Relaxed surfaces of La3Ni8P8 (P4/mmm)

Miller indices refer to the conventional cell with roughly a = 3.9 Å, c = 19.1 Å. A slab's termination, or an adsorbate's site, needn't be the most stable one. Unless it was free, the lattice is the bulk crystal's, which may come from another functional.

A (001) slab (La3Ni8P8), relaxed in RPBE:
19
Lattice="3.9073 0 0 0 3.9073 0 0 0 34.059" pbc="T T F"
P 1.954 1.954 7.814
Ni 1.954 0 8.9
Ni 0 1.954 8.9
P 0 0 10.07
La 1.954 1.954 11.663
P 0 0 13.164
Ni 1.954 0 14.334
Ni 0 1.954 14.334
P 1.954 1.954 15.501
La 0 0 17.029
P 1.954 1.954 18.558
Ni 1.954 0 19.725
Ni 0 1.954 19.725
P 0 0 20.895
La 1.954 1.954 22.396
P 0 0 23.989
Ni 1.954 0 25.159
Ni 0 1.954 25.159
P 1.954 1.954 26.245

A (001) slab with H added as an adsorbate (HLa6Ni16P16), relaxed in RPBE with the first 30 atoms held:
39
Lattice="3.9073 3.9073 0 -3.9073 3.9073 0 0 0 34.059" pbc="T T F"
P -1.954 1.954 6.564
P 1.954 1.954 6.564
Ni 0 1.954 7.65
Ni -1.954 3.907 7.65
Ni 1.954 3.907 7.65
Ni 0 5.861 7.65
P 0 0 8.82
P 0 3.907 8.82
La -1.954 1.954 10.413
La 1.954 1.954 10.413
P 0 0 11.914
P 0 3.907 11.914
Ni 0 1.954 13.084
Ni -1.954 3.907 13.084
Ni 1.954 3.907 13.084
Ni 0 5.861 13.084
P -1.954 1.954 14.251
P 1.954 1.954 14.251
La 0 0 15.779
La 0 3.907 15.779
P -1.954 1.954 17.308
P 1.954 1.954 17.308
Ni 0 1.954 18.475
Ni -1.954 3.907 18.475
Ni 1.954 3.907 18.475
Ni 0 5.861 18.475
P 0 0 19.645
P 0 3.907 19.645
La -1.954 1.954 21.146
La 1.954 1.954 21.146
P 0 0 22.717
P 0 3.907 22.717
Ni 0.011 1.954 23.91
Ni -1.954 3.919 23.91
Ni 1.954 3.896 23.91
Ni -0.011 5.861 23.91
P -1.954 1.954 24.934
P 1.954 1.954 25.049
H 1.954 1.954 26.479
